Relaxed structures: C2/c Cu6Sn5(001) on Fd-3m Si(100)

3 cells of Cu6Sn5(001) on 8 of Si(100), with [100] along [010]; the film is strained by +0.1% and −0.8% in the plane and +0.4% along its normal. The learned potential PET-MAD placed the film on the substrate, for up to three pairs of terminations. DFT then relaxed up to 6 Å on each side of the interface, with the rest of the substrate held and the rest of the film rigid, and the same atoms of each slab alone.

The interface (54 Cu, 16 H, 136 Si and 45 Sn atoms), relaxed in r2SCAN+rVV10:
251
Lattice="-7.6806 7.6806 0 -3.8403 -11.5209 0 0 0 51.2" pbc="T T F"
H -5.758 -6.021 6.679
H -9.598 -2.181 6.679
H -5.758 -2.181 6.679
H -1.917 -2.181 6.679
H -9.598 1.66 6.679
H -5.758 1.66 6.679
H -1.917 1.659 6.679
H -5.758 5.5 6.679
H -5.766 -7.83 7.829
H -9.606 -3.99 7.829
H -5.766 -3.99 7.829
H -1.926 -3.99 7.829
H -9.606 -0.15 7.829
H -5.766 -0.15 7.829
H -1.926 -0.15 7.829
H -5.766 3.691 7.829
Si -5.761 -9.298 8.053
Si -9.601 -5.457 8.053
Si -5.761 -5.457 8.053
Si -1.92 -5.457 8.053
Si -9.601 -1.617 8.053
Si -5.761 -1.617 8.053
Si -1.92 -1.617 8.053
Si -5.761 2.223 8.053
Si -3.842 -9.625 9.344
Si -7.682 -5.785 9.344
Si -3.842 -5.785 9.344
Si -7.682 -1.945 9.344
Si -3.842 -1.945 9.344
Si -7.682 1.895 9.344
Si -3.842 1.896 9.344
Si -7.682 5.736 9.344
Si -3.84 -7.703 10.7
Si -7.68 -3.863 10.7
Si -3.84 -3.863 10.7
Si -7.68 -0.022 10.7
Si -3.84 -0.022 10.7
Si -7.68 3.818 10.7
Si -3.84 3.818 10.7
Si -7.68 7.658 10.7
Si -5.761 -7.679 12.056
Si -9.601 -3.838 12.056
Si -5.761 -3.838 12.056
Si -1.921 -3.838 12.056
Si -9.601 0.002 12.056
Si -5.761 0.002 12.056
Si -1.92 0.002 12.056
Si -5.761 3.842 12.056
Si -5.76 -5.76 13.411
Si -1.92 -5.76 13.411
Si -9.601 -1.92 13.411
Si -5.76 -1.92 13.411
Si -1.92 -1.92 13.411
Si -5.76 1.92 13.411
Si -1.92 1.92 13.411
Si -5.76 5.76 13.411
Si -3.84 -9.601 14.769
Si -7.681 -5.76 14.769
Si -3.84 -5.76 14.769
Si -7.681 -1.92 14.769
Si -3.84 -1.92 14.769
Si -7.681 1.92 14.769
Si -3.84 1.92 14.769
Si -7.681 5.76 14.769
Si -3.84 -7.681 16.126
Si -7.681 -3.84 16.126
Si -3.84 -3.84 16.126
Si -7.681 0 16.126
Si -3.84 0 16.126
Si 0 0 16.126
Si -7.681 3.84 16.126
Si -3.84 3.84 16.126
Si -5.76 -7.681 17.484
Si -9.601 -3.84 17.484
Si -5.76 -3.84 17.484
Si -1.92 -3.84 17.484
Si -9.601 0 17.484
Si -5.76 0 17.484
Si -1.92 0 17.484
Si -5.76 3.84 17.484
Si -5.76 -5.76 18.842
Si -1.92 -5.76 18.842
Si -9.601 -1.92 18.842
Si -5.76 -1.92 18.842
Si -1.92 -1.92 18.842
Si -5.76 1.92 18.842
Si -1.92 1.92 18.842
Si -5.76 5.76 18.842
Si -3.84 -9.601 20.2
Si -7.681 -5.76 20.2
Si -3.84 -5.76 20.2
Si -7.681 -1.92 20.2
Si -3.84 -1.92 20.2
Si -7.681 1.92 20.2
Si -3.84 1.92 20.2
Si -7.681 5.76 20.2
Si -3.84 -7.681 21.557
Si -7.681 -3.84 21.557
Si -3.84 -3.84 21.557
Si -7.681 0 21.557
Si -3.84 0 21.557
Si 0 0 21.557
Si -7.681 3.84 21.557
Si -3.84 3.84 21.557
Si -5.76 -7.681 22.915
Si -9.601 -3.84 22.915
Si -5.76 -3.84 22.915
Si -1.92 -3.84 22.915
Si -9.601 0 22.915
Si -5.76 0 22.915
Si -1.92 0 22.915
Si -5.76 3.84 22.915
Si -5.76 -5.76 24.273
Si -1.92 -5.76 24.273
Si -9.601 -1.92 24.273
Si -5.76 -1.92 24.273
Si -1.92 -1.92 24.273
Si -5.76 1.92 24.273
Si -1.92 1.92 24.273
Si -5.76 5.76 24.273
Si -7.688 -5.759 25.568
Si -3.818 -2.035 25.607
Si -7.698 -1.844 25.607
Si -3.85 1.882 25.573
Si -7.674 2.01 25.63
Si -3.823 -9.625 25.668
Si -3.824 -5.829 25.688
Si -7.679 5.796 25.717
Si -3.776 -0.082 26.842
Si -7.734 -3.81 26.853
Si -3.845 3.821 26.865
Si -7.707 0.105 26.956
Si -3.804 -7.762 27.098
Si -3.761 -3.917 27.063
Si -11.481 -3.798 27.136
Si -7.66 3.871 27.106
Si -5.692 -0.011 28.127
Si -5.83 -3.877 28.177
Si -5.846 -7.811 28.301
Si -1.999 0.045 28.37
Si -5.649 3.913 28.371
Si -9.463 -3.782 28.483
Si -9.522 0.018 28.48
Si -1.872 -3.926 28.551
Si -6.459 -5.822 29.337
Si -6.278 -1.936 29.373
Si -5.069 1.875 29.377
Si -8.643 -1.881 29.694
Si -2.042 -1.877 29.677
Si -2.692 1.917 29.712
Si -8.883 -5.713 29.778
Si -2.089 -5.832 29.994
Sn -7.67 7.23 31.036
Sn -4.608 -5.686 31.115
Cu -8.752 -0.037 31.28
Sn -6.26 0.711 31.363
Sn -3.718 -8.717 31.545
Cu -7.324 -6.374 31.517
Sn -4.817 -2.223 31.544
Sn -6.427 3.984 31.707
Cu -2.372 -1.424 31.81
Cu -9.229 -5.004 32.206
Cu -2.457 -6.082 32.448
Sn -2.907 2.655 32.418
Sn -8.182 -2.498 32.476
Cu -4.006 0.204 32.613
Sn -1.556 -3.655 32.833
Cu -4.208 -4.332 33.3
Cu -10.629 -3.125 33.327
Cu -5.416 2.033 33.503
Cu -9.825 -0.684 33.699
Cu -4.652 4.425 33.683
Sn -6.701 -5.204 33.857
Cu -3.484 -1.958 33.939
Sn -1.597 -0.067 33.872
Sn -7.965 1.193 33.938
Cu -4.636 -9.091 34.139
Cu -5.971 -2.684 34.073
Cu -7.053 3.699 34.389
Sn -3.882 -6.593 34.781
Sn -6.378 6.235 34.77
Sn -5.241 -0.216 34.945
Cu -7.712 -1.19 35.143
Cu -6.357 -7.54 35.159
Cu -1.206 -2.406 35.209
Sn -3.74 -3.485 35.933
Sn -10.151 -2.155 35.901
Sn -4.941 2.999 35.966
Cu -7.985 -5.956 36.217
Cu -2.878 -0.863 36.254
Cu -9.308 0.403 36.25
Sn -7.116 -3.37 36.504
Sn -1.995 1.751 36.504
Sn -8.396 3.031 36.504
Cu -3.22 -5.658 37.273
Cu -9.62 -4.378 37.273
Cu -4.5 0.743 37.273
Sn -5.707 -6.662 37.603
Sn -0.586 -1.542 37.603
Sn -6.987 -0.261 37.603
Cu -3.711 -10.497 38.199
Cu -4.991 -4.097 38.199
Cu -6.271 2.304 38.199
Cu -7.421 -4.87 38.65
Cu -2.301 0.251 38.65
Cu -8.701 1.531 38.65
Sn -2.872 -7.993 38.651
Sn -4.152 -1.593 38.651
Sn -5.432 4.808 38.651
Cu -5.365 -8.84 39.111
Cu -6.645 -2.439 39.111
Cu -7.925 3.961 39.111
Sn -2.804 -4.432 39.706
Sn -9.204 -3.152 39.706
Sn -4.084 1.968 39.706
Cu -6.922 -7.073 40.03
Cu -1.801 -1.953 40.03
Cu -8.202 -0.673 40.03
Sn -5.973 -4.568 40.839
Sn -0.853 0.553 40.839
Sn -7.253 1.833 40.839
Cu -8.488 -5.424 41.071
Cu -3.368 -0.303 41.071
Cu -9.768 0.977 41.071
Sn -4.655 -7.568 41.33
Sn -5.935 -1.167 41.33
Sn -7.215 5.233 41.33
Cu -3.727 -5.119 42.096
Cu -10.128 -3.838 42.096
Cu -5.007 1.282 42.096
Sn -2.761 -2.654 42.447
Sn -9.162 -1.374 42.447
Sn -4.041 3.746 42.447
Cu -3.974 -9.713 43.081
Cu -5.254 -3.313 43.081
Cu -6.534 3.088 43.081
Cu -3.188 -7.274 43.48
Sn -7.795 -4.033 43.537
Cu -4.468 -0.873 43.48
Sn -2.675 1.087 43.537
Sn -9.075 2.367 43.537
Cu -5.748 5.527 43.48
Cu -5.593 -7.98 43.803
Cu -6.873 -1.579 43.803
Cu -8.153 4.821 43.803
Cu -7.317 -6.362 44.51
Cu -2.197 -1.242 44.51
Cu -8.597 0.038 44.51
Sn -4.862 -5.521 44.575
Sn -6.142 0.88 44.575
Sn -7.422 7.28 44.575

The strained slab of C2/c Cu6Sn5(001) alone (54 Cu and 45 Sn atoms), relaxed in r2SCAN+rVV10:
99
Lattice="-7.6806 7.6806 0 -3.8403 -11.5209 0 0 0 26.88" pbc="T T F"
Sn -4.966 -5.676 6.74
Sn -6.245 0.728 6.74
Sn -7.526 7.129 6.74
Sn -3.533 -8.721 7.113
Sn -4.814 -2.319 7.113
Sn -6.095 4.08 7.113
Cu -7.4 -6.505 7.193
Cu -2.278 -1.384 7.193
Cu -8.679 -0.104 7.193
Cu -2.697 -6.166 8.006
Cu -9.098 -4.886 8.006
Cu -3.977 0.235 8.007
Sn -1.561 -3.701 8.136
Sn -7.962 -2.421 8.137
Sn -2.842 2.7 8.136
Cu -4.158 -4.362 8.956
Cu -10.558 -3.082 8.958
Cu -5.437 2.038 8.957
Sn -6.708 -5.171 9.349
Sn -1.587 -0.051 9.349
Sn -7.988 1.23 9.349
Cu -3.4 -1.966 9.405
Cu -9.8 -0.686 9.405
Cu -4.68 4.435 9.405
Cu -4.541 -9.101 9.781
Cu -5.821 -2.701 9.782
Cu -7.101 3.7 9.781
Sn -3.875 -6.583 10.383
Sn -5.156 -0.183 10.383
Sn -6.436 6.218 10.383
Cu -6.358 -7.575 10.696
Cu -1.238 -2.455 10.696
Cu -7.638 -1.175 10.696
Sn -3.689 -3.463 11.498
Sn -10.089 -2.182 11.499
Sn -4.969 2.938 11.499
Cu -7.964 -5.984 11.775
Cu -2.843 -0.864 11.775
Cu -9.244 0.417 11.775
Sn -7.075 -3.385 12.057
Sn -1.955 1.735 12.057
Sn -8.356 3.015 12.057
Cu -3.18 -5.673 12.826
Cu -9.58 -4.393 12.826
Cu -4.46 0.727 12.826
Sn -5.667 -6.678 13.156
Sn -0.546 -1.557 13.156
Sn -6.947 -0.277 13.156
Cu -3.67 -10.513 13.752
Cu -4.951 -4.112 13.752
Cu -6.231 2.288 13.752
Sn -2.832 -8.009 14.204
Cu -7.381 -4.886 14.203
Sn -4.112 -1.608 14.204
Cu -2.26 0.235 14.203
Cu -8.661 1.515 14.203
Sn -5.392 4.792 14.204
Cu -5.325 -8.855 14.664
Cu -6.605 -2.455 14.664
Cu -7.885 3.946 14.664
Sn -2.764 -4.448 15.259
Sn -9.164 -3.168 15.259
Sn -4.044 1.953 15.259
Cu -6.881 -7.089 15.583
Cu -1.761 -1.968 15.583
Cu -8.162 -0.688 15.583
Sn -5.933 -4.583 16.392
Sn -0.812 0.537 16.392
Sn -7.213 1.817 16.392
Cu -8.448 -5.439 16.624
Cu -3.328 -0.319 16.624
Cu -9.728 0.961 16.624
Sn -4.615 -7.583 16.883
Sn -5.895 -1.183 16.883
Sn -7.175 5.218 16.883
Cu -3.687 -5.134 17.649
Cu -10.087 -3.854 17.649
Cu -4.967 1.266 17.649
Sn -2.721 -2.67 18.001
Sn -9.121 -1.39 18.001
Sn -4.001 3.731 18.001
Cu -3.934 -9.729 18.634
Cu -5.214 -3.328 18.634
Cu -6.494 3.072 18.634
Cu -3.147 -7.289 19.033
Cu -4.427 -0.889 19.033
Cu -5.707 5.512 19.033
Sn -7.755 -4.049 19.091
Sn -2.635 1.072 19.091
Sn -9.035 2.352 19.091
Cu -5.552 -7.995 19.356
Cu -6.832 -1.595 19.356
Cu -8.112 4.805 19.356
Cu -7.277 -6.378 20.063
Sn -4.822 -5.536 20.128
Cu -2.156 -1.257 20.063
Cu -8.557 0.023 20.063
Sn -6.102 0.864 20.128
Sn -7.382 7.265 20.128
